Relaxed structures: Pbcn CaNb2O6(100) on Cm AlGa3N4(010) [wurtzite (11-20)]

2 cells of CaNb2O6(100) on 1 of AlGa3N4(010), with [010] along [001]; the film is strained by −1.3% and −4.5% in the plane and +2.4% along its normal. The learned potential PET-MAD placed the film on the substrate, for up to three pairs of terminations. DFT then relaxed up to 6 Å on each side of the interface, with the rest of the substrate held and the rest of the film rigid, and the same atoms of each slab alone.

The interface (12 Al, 12 Ca, 36 Ga, 48 N, 24 Nb and 72 O atoms), relaxed in r2SCAN+rVV10:
204
Lattice="5.4754 0 0 0.0009 10.2742 0 0 0 56" pbc="T T F"
N 0.877 0.645 7.465
N 0.904 5.853 7.508
N 2.712 8.364 7.521
N 2.756 3.216 7.573
Ga 1.083 2.449 7.73
Ga 2.538 5.029 7.715
Al 1.093 7.612 7.749
Ga 2.558 10.172 7.718
Ga 5.45 0.002 9.034
Ga 5.462 5.155 9.034
Ga 3.67 7.72 9.045
N 3.646 0.691 9.074
Al 3.665 2.589 9.066
N 5.436 3.203 9.084
N 3.65 5.781 9.076
N 0.036 8.324 9.099
Ga 2.737 0.014 10.691
N 0.9 0.633 10.654
Ga 0.919 2.582 10.692
N 2.783 3.173 10.673
Ga 2.731 5.136 10.685
N 0.909 5.814 10.659
Al 0.922 7.716 10.691
N 2.714 8.336 10.667
N 3.658 0.689 12.248
Al 3.653 2.587 12.248
N 5.441 3.205 12.248
Ga 0.01 5.158 12.248
N 3.652 5.774 12.248
Ga 3.652 7.718 12.248
N 0.042 8.312 12.248
Ga 0.001 10.273 12.248
Ga 2.747 0.021 13.829
N 0.914 0.637 13.829
Ga 0.914 2.581 13.829
N 2.779 3.175 13.829
Ga 2.738 5.136 13.829
N 0.921 5.827 13.829
Al 0.916 7.724 13.829
N 2.704 8.342 13.829
N 3.658 0.689 15.409
Al 3.653 2.587 15.409
N 5.441 3.205 15.409
Ga 0.01 5.158 15.409
N 3.652 5.774 15.409
Ga 3.652 7.718 15.409
N 0.042 8.312 15.409
Ga 0.001 10.273 15.409
Ga 2.747 0.021 16.99
N 0.914 0.637 16.99
Ga 0.914 2.581 16.99
N 2.779 3.175 16.99
Ga 2.738 5.136 16.99
N 0.921 5.827 16.99
Al 0.916 7.724 16.99
N 2.704 8.342 16.99
N 3.658 0.689 18.571
Al 3.653 2.587 18.571
N 5.441 3.205 18.571
Ga 0.01 5.158 18.571
N 3.652 5.774 18.571
Ga 3.652 7.718 18.571
N 0.042 8.312 18.571
Ga 0.001 10.273 18.571
Ga 2.744 0.018 20.145
N 0.914 0.639 20.141
Ga 0.922 2.581 20.145
Ga 2.733 5.131 20.142
N 0.92 5.826 20.139
Al 0.925 7.725 20.144
N 2.786 3.174 20.175
N 2.718 8.34 20.174
N 3.635 0.683 21.723
N 5.462 3.202 21.712
Ga 5.455 5.147 21.677
N 3.623 5.776 21.721
N 0.056 8.312 21.707
Ga 5.454 10.267 21.692
Al 3.667 2.59 21.788
Ga 3.663 7.725 21.788
Ga 2.682 0.018 23.295
N 0.86 0.642 23.31
Ga 0.969 2.578 23.31
Ga 2.659 5.138 23.286
N 0.85 5.827 23.301
Al 0.95 7.727 23.305
N 2.826 3.175 23.428
N 2.741 8.328 23.43
Ga 5.113 5.009 24.556
Ga 5.118 10.162 24.6
N 0.055 3.237 24.806
N 0.077 8.382 24.769
N 3.501 0.67 24.883
N 3.474 5.742 24.898
Ga 3.882 7.559 25.027
Al 3.885 2.452 25.056
Ca 1.793 4.211 26.252
Ca 1.832 9.344 26.258
O 3.606 3.059 26.793
O 3.609 8.192 26.898
O 5.399 0.046 27.329
O 5.384 5.2 27.341
O 0.743 2.775 27.642
O 0.78 7.884 27.634
O 2.591 0.543 27.683
O 2.611 5.602 27.717
Nb 4.586 3.753 28.296
Nb 4.629 8.869 28.332
Nb 1.181 1.157 28.555
Nb 1.207 6.282 28.567
O 4.798 2.04 29.532
O 4.835 7.166 29.55
O 0.783 4.597 29.679
O 0.799 9.735 29.675
O 3.653 4.511 29.833
O 3.655 9.656 29.826
O 2.132 2.006 29.998
O 2.156 7.145 29.992
Nb 3.991 1.124 31.05
Nb 1.861 3.707 31.04
Nb 1.868 8.846 31.046
Nb 3.991 6.254 31.053
O 2.595 0.018 32.08
O 3.308 2.59 32.076
O 2.595 5.155 32.08
O 3.308 7.727 32.076
O 5.235 0.575 32.213
O 0.658 3.134 32.204
O 5.236 5.713 32.213
O 0.658 8.271 32.204
Ca 1.481 1.419 33.582
Ca 4.405 3.983 33.579
Ca 1.481 6.557 33.582
Ca 4.405 9.12 33.579
O 5.229 2.272 34.957
O 0.652 4.831 34.951
O 5.229 7.41 34.957
O 0.653 9.968 34.951
O 3.296 0.244 35.086
O 2.577 2.808 35.087
O 3.296 5.381 35.086
O 2.578 7.945 35.087
Nb 4.004 1.695 36.114
Nb 1.872 4.264 36.117
Nb 4.004 6.832 36.114
Nb 1.872 9.401 36.117
O 2.212 0.794 37.292
O 3.64 3.365 37.297
O 2.213 5.931 37.292
O 3.641 8.502 37.297
O 4.949 0.792 37.541
O 0.905 3.365 37.538
O 4.95 5.93 37.541
O 0.905 8.502 37.538
Nb 1.267 1.695 38.721
Nb 4.608 4.265 38.716
Nb 1.267 6.833 38.721
Nb 4.608 9.402 38.716
O 0.556 0.247 39.75
O 5.317 2.811 39.747
O 0.556 5.384 39.75
O 5.318 7.949 39.747
O 2.493 2.269 39.878
O 3.389 4.826 39.887
O 2.493 7.406 39.878
O 3.39 9.963 39.887
Ca 4.219 1.419 41.252
Ca 1.668 3.982 41.255
Ca 4.22 6.556 41.252
Ca 1.669 9.119 41.255
O 2.5 0.573 42.624
O 3.392 3.133 42.631
O 2.501 5.71 42.624
O 3.393 8.27 42.631
O 5.332 0.016 42.755
O 0.569 2.59 42.759
O 5.333 5.154 42.755
O 0.569 7.727 42.759
Nb 1.278 1.138 43.785
Nb 4.625 3.699 43.788
Nb 1.279 6.275 43.785
Nb 4.626 8.836 43.788
O 0.935 4.616 44.949
O 0.936 9.753 44.949
O 4.993 2.036 44.995
O 4.994 7.173 44.995
O 2.267 2.042 45.187
O 3.706 4.607 45.234
O 2.268 7.179 45.187
O 3.707 9.744 45.234
Nb 1.917 3.707 46.344
Nb 1.917 8.844 46.344
Nb 4.041 1.141 46.444
Nb 4.041 6.278 46.444
O 2.546 0.056 47.359
O 2.547 5.193 47.359
O 3.248 2.551 47.465
O 0.657 3.193 47.495
O 3.248 7.689 47.465
O 0.658 8.33 47.495
O 5.209 0.603 47.669
O 5.21 5.74 47.669
Ca 1.494 1.5 48.525
Ca 1.494 6.637 48.525

The strained slab of Pbcn CaNb2O6(100) alone (12 Ca, 24 Nb and 72 O atoms), relaxed in r2SCAN+rVV10:
108
Lattice="5.4754 0 0 0.0009 10.2742 0 0 0 35.84" pbc="T T F"
Ca 1.66 4.062 6.832
Ca 1.66 9.199 6.832
O 3.416 3.145 7.664
O 3.416 8.283 7.665
O 2.5 0.611 7.855
O 5.38 5.107 7.874
O 2.5 5.748 7.855
O 5.38 10.244 7.874
O 0.599 2.61 7.971
O 0.599 7.747 7.971
Nb 4.578 3.69 8.894
Nb 4.579 8.826 8.894
Nb 1.23 1.127 8.997
Nb 1.23 6.264 8.997
O 4.924 2.031 10.106
O 4.924 7.168 10.106
O 0.883 4.607 10.154
O 0.883 9.744 10.154
O 3.635 4.596 10.344
O 3.636 9.733 10.344
O 2.213 2.042 10.391
O 2.213 7.179 10.391
Nb 4 1.115 11.549
Nb 4 6.252 11.549
Nb 1.871 3.693 11.552
Nb 1.872 8.83 11.552
O 2.586 0.007 12.584
O 3.3 2.579 12.58
O 2.587 5.144 12.584
O 3.3 7.716 12.58
O 5.227 0.564 12.717
O 0.649 3.123 12.708
O 5.228 5.702 12.717
O 0.65 8.26 12.708
Ca 1.473 1.409 14.086
Ca 4.397 3.972 14.083
Ca 1.473 6.546 14.086
Ca 4.397 9.109 14.083
O 5.22 2.261 15.461
O 0.644 4.82 15.455
O 5.221 7.399 15.461
O 0.644 9.957 15.455
O 3.287 0.233 15.59
O 2.569 2.797 15.59
O 3.288 5.37 15.59
O 2.57 7.934 15.59
Nb 3.996 1.684 16.618
Nb 1.863 4.253 16.621
Nb 3.996 6.821 16.618
Nb 1.864 9.39 16.621
O 2.204 0.783 17.796
O 3.632 3.354 17.801
O 2.204 5.92 17.796
O 3.633 8.491 17.801
O 4.941 0.781 18.045
O 0.896 3.354 18.041
O 4.941 5.918 18.045
O 0.897 8.491 18.041
Nb 1.258 1.684 19.225
Nb 4.599 4.254 19.22
Nb 1.259 6.822 19.225
Nb 4.6 9.391 19.22
O 0.548 0.236 20.254
O 5.309 2.8 20.25
O 0.548 5.373 20.254
O 5.309 7.938 20.25
O 2.485 2.258 20.382
O 3.381 4.815 20.391
O 2.485 7.395 20.382
O 3.382 9.952 20.391
Ca 4.211 1.408 21.756
Ca 1.66 3.971 21.759
Ca 4.212 6.545 21.756
Ca 1.661 9.108 21.759
O 2.492 0.562 23.128
O 3.384 3.122 23.135
O 2.492 5.699 23.128
O 3.385 8.259 23.135
O 5.324 0.005 23.259
O 0.56 2.579 23.263
O 5.324 5.143 23.259
O 0.561 7.716 23.263
Nb 1.27 1.127 24.289
Nb 4.617 3.688 24.291
Nb 1.271 6.264 24.289
Nb 4.617 8.825 24.291
O 4.985 2.025 25.498
O 0.927 4.605 25.453
O 4.985 7.162 25.498
O 0.927 9.742 25.453
O 2.259 2.031 25.691
O 3.698 4.596 25.738
O 2.259 7.168 25.691
O 3.698 9.733 25.738
Nb 1.908 3.696 26.848
Nb 1.909 8.833 26.848
Nb 4.033 1.13 26.948
Nb 4.033 6.267 26.948
O 2.538 0.045 27.863
O 2.538 5.182 27.863
O 3.239 2.54 27.969
O 0.649 3.182 27.999
O 3.24 7.678 27.969
O 0.649 8.319 27.999
O 5.201 0.592 28.173
O 5.201 5.729 28.173
Ca 1.486 1.489 29.029
Ca 1.486 6.626 29.029
